Relaxed surfaces of MnGaO3 (P-1)

Miller indices refer to the conventional cell with roughly a = 3.1 Å, b = 6.0 Å, c = 6.3 Å, alpha = 75.2°, beta = 75.2°, gamma = 83.5°. A slab's termination, or an adsorbate's site, needn't be the most stable one. Unless it was free, the lattice is the bulk crystal's, which may come from another functional.

A (001) slab (8 Ga, 8 Mn and 24 O atoms), relaxed in r2SCAN:
40
Lattice="5.96 0 0 -0.7053 6.2368 0 0 0 24.2922" pbc="T T F"
O 3.398 0.831 7.219
O 0.81 0.883 7.245
O 3.045 3.95 7.219
O 0.457 4.002 7.245
Mn 1.927 2.421 7.401
Mn 1.574 5.54 7.401
Ga 5.078 0.847 8.092
Ga 4.725 3.966 8.092
O 4.89 2.405 9.09
O 4.537 5.523 9.091
O 1.954 2.439 9.371
O 1.601 5.558 9.371
Ga 2.055 0.871 10.336
Ga 1.703 3.989 10.335
Mn 4.949 2.41 11.062
Mn 4.596 5.528 11.062
O 0.425 0.792 11.153
O 0.073 3.91 11.152
O 3.66 0.981 11.272
O 3.308 4.099 11.272
O 4.792 2.413 13.02
O 4.44 5.531 13.02
O 2.066 2.603 13.14
O 1.714 5.721 13.139
Mn 3.503 0.985 13.23
Mn 3.15 4.103 13.23
Ga 0.437 2.524 13.957
Ga 0.085 5.642 13.957
O 0.538 0.955 14.921
O 0.186 4.074 14.921
O 3.562 0.99 15.202
O 3.21 4.108 15.202
Ga 3.374 2.547 16.2
Ga 3.021 5.665 16.2
Mn 0.565 0.973 16.891
Mn 0.212 4.091 16.891
O 1.683 2.51 17.047
O 1.329 5.629 17.047
O 5.054 2.563 17.073
O 4.701 5.682 17.073

A (011) slab (12 Ga, 12 Mn and 36 O atoms), relaxed in r2SCAN:
60
Lattice="6.2765 0 0 2.2161 7.3982 0 0 0 27.2514" pbc="T T F"
O 1.367 0.649 7.247
O 4.505 0.649 7.247
Ga 2.931 1.453 7.74
Ga 6.069 1.453 7.74
O 1.708 5.664 7.918
O 4.846 5.664 7.918
O 2.992 3.222 8.016
O 6.13 3.222 8.016
Mn 3.487 6.607 8.666
Mn 6.625 6.607 8.666
Mn 1.586 4.096 8.911
Mn 4.724 4.096 8.911
O 3.062 0.441 9.478
O 6.2 0.441 9.478
O 3.512 5.189 10.012
O 6.65 5.189 10.012
O 1.561 2.68 10.264
O 4.699 2.68 10.264
Ga 3.132 1.818 10.713
Ga 6.27 1.818 10.713
Ga 3.602 5.239 11.844
Ga 6.74 5.239 11.844
O 2.03 4.423 12.433
O 5.169 4.423 12.433
O 3.636 6.934 12.535
O 6.774 6.934 12.535
O 3.214 1.874 12.564
O 6.352 1.874 12.564
Mn 3.185 0.24 13.584
Mn 6.323 0.24 13.584
Mn 2.008 2.949 13.667
Mn 5.146 2.949 13.667
O 1.979 1.315 14.688
O 5.117 1.315 14.688
O 3.773 3.653 14.717
O 6.911 3.653 14.717
O 2.24 6.164 14.818
O 5.378 6.164 14.818
Ga 3.807 5.348 15.407
Ga 6.946 5.348 15.407
Ga 2.061 1.37 16.538
Ga 5.199 1.37 16.538
O 0.494 0.508 16.987
O 3.632 0.508 16.987
O 3.897 5.398 17.239
O 7.035 5.398 17.239
O 2.131 2.748 17.773
O 5.27 2.748 17.773
Mn 2.685 6.491 18.34
Mn 5.823 6.491 18.34
Mn 3.922 3.98 18.585
Mn 7.061 3.98 18.585
O 4.417 7.365 19.236
O 7.555 7.365 19.236
O 2.563 4.923 19.334
O 5.701 4.923 19.334
Ga 2.262 1.736 19.511
Ga 5.4 1.736 19.511
O 3.826 2.539 20.005
O 6.964 2.539 20.005

A (012) slab (16 Ga, 16 Mn and 48 O atoms), relaxed in r2SCAN:
80
Lattice="6.2765 0 0 2.8858 11.9595 0 0 0 26.2448" pbc="T T F"
O 3.196 5.61 7.342
O 6.334 5.61 7.342
O 1.508 2.923 7.595
O 4.646 2.923 7.595
Ga 3.073 3.826 7.824
Ga 6.211 3.826 7.824
Mn 1.71 6.692 7.973
Mn 4.849 6.692 7.973
O 3.351 7.821 8.42
O 6.489 7.821 8.42
O 2.701 0.804 9.149
O 5.839 0.804 9.149
Mn 1.358 1.964 9.476
Mn 4.497 1.964 9.476
O 1.665 5.636 9.679
O 4.804 5.636 9.679
O 3.147 3.376 9.763
O 6.285 3.376 9.763
Ga 3.487 8.755 10.042
Ga 6.625 8.755 10.042
O 3.659 10.547 10.096
O 6.797 10.547 10.096
Ga 3.238 5.088 10.472
Ga 6.377 5.088 10.472
Mn 5.414 11.664 10.67
Mn 8.552 11.664 10.67
O 5.063 8.19 10.89
O 8.201 8.19 10.89
O 1.341 1.142 11.269
O 4.48 1.142 11.269
O 3.249 5.972 12.075
O 6.387 5.972 12.075
O 5.366 10.802 12.455
O 8.504 10.802 12.455
Mn 1.965 7.359 12.614
Mn 5.104 7.359 12.614
O 1.434 3.76 12.885
O 4.573 3.76 12.885
Ga 1.397 1.909 12.957
Ga 4.536 1.909 12.957
Ga 3.795 10.277 13.287
Ga 6.934 10.277 13.287
O 3.758 8.425 13.36
O 6.897 8.425 13.36
Mn 3.227 4.827 13.631
Mn 6.366 4.827 13.631
O 2.965 1.384 13.79
O 6.104 1.384 13.79
O 1.944 6.213 14.169
O 5.083 6.213 14.169
O 3.851 11.044 14.976
O 6.99 11.044 14.976
O 3.268 3.995 15.355
O 6.406 3.995 15.355
Mn 2.917 0.521 15.575
Mn 6.055 0.521 15.575
Ga 1.954 7.097 15.773
Ga 5.093 7.097 15.773
O 1.534 1.639 16.149
O 4.673 1.639 16.149
Ga 1.706 3.431 16.203
Ga 4.844 3.431 16.203
O 5.184 8.809 16.482
O 8.322 8.809 16.482
O 3.527 6.55 16.566
O 6.666 6.55 16.566
Mn 3.834 10.222 16.769
Mn 6.973 10.222 16.769
O 5.63 11.381 17.096
O 8.768 11.381 17.096
O 1.842 4.365 17.825
O 4.98 4.365 17.825
Mn 3.482 5.494 18.272
Mn 6.621 5.494 18.272
Ga 2.12 8.359 18.421
Ga 5.258 8.359 18.421
O 3.685 9.263 18.65
O 6.824 9.263 18.65
O 1.997 6.576 18.902
O 5.135 6.576 18.902
